Relaxed surfaces of Re4C2Os (P63/mmc)

Miller indices refer to the conventional cell with roughly a = 2.8 Å, c = 23.9 Å. A slab's termination, or an adsorbate's site, needn't be the most stable one. Unless it was free, the lattice is the bulk crystal's, which may come from another functional.

A (0001) slab with Os beyond the crystal's formula (C4Os3Re8), relaxed in r2SCAN:
15
Lattice="2.8359 0 0 -1.418 2.456 0 0 0 38.4248" pbc="T T F"
Os 0 1.637 7.367
Re 1.418 0.819 9.387
C 0 1.637 10.767
Re 1.418 0.819 12.17
Re 0 1.637 14.286
C 1.418 0.819 15.716
Re 0 1.637 17.071
Os 1.418 0.819 19.212
Re 0 1.637 21.354
C 1.418 0.819 22.709
Re 0 1.637 24.139
Re 1.418 0.819 26.255
C 0 1.637 27.658
Re 1.418 0.819 29.038
Os 0 1.637 31.058

A (0001) slab with Re2 beyond the crystal's formula (C4Os2Re10), relaxed in r2SCAN:
16
Lattice="2.8359 0 0 -1.418 2.456 0 0 0 40.5345" pbc="T T F"
Re 1.418 0.819 7.306
Re 0 1.637 9.349
C 1.418 0.819 10.797
Re 0 1.637 12.135
Os 1.418 0.819 14.286
Re 0 1.637 16.43
C 1.418 0.819 17.783
Re 0 1.637 19.212
Re 1.418 0.819 21.322
C 0 1.637 22.752
Re 1.418 0.819 24.104
Os 0 1.637 26.249
Re 1.418 0.819 28.4
C 0 1.637 29.738
Re 1.418 0.819 31.186
Re 0 1.637 33.228

A (0001) slab with OsRe2 beyond the crystal's formula (C4Os3Re10), relaxed in r2SCAN:
17
Lattice="2.8359 0 0 -1.418 2.456 0 0 0 42.7034" pbc="T T F"
Re 0 1.637 7.305
Os 1.418 0.819 9.355
Re 0 1.637 11.526
C 1.418 0.819 12.893
Re 0 1.637 14.312
Re 1.418 0.819 16.436
C 0 1.637 17.845
Re 1.418 0.819 19.218
Os 0 1.637 21.352
Re 1.418 0.819 23.486
C 0 1.637 24.859
Re 1.418 0.819 26.268
Re 0 1.637 28.392
C 1.418 0.819 29.81
Re 0 1.637 31.178
Os 1.418 0.819 33.348
Re 0 1.637 35.399
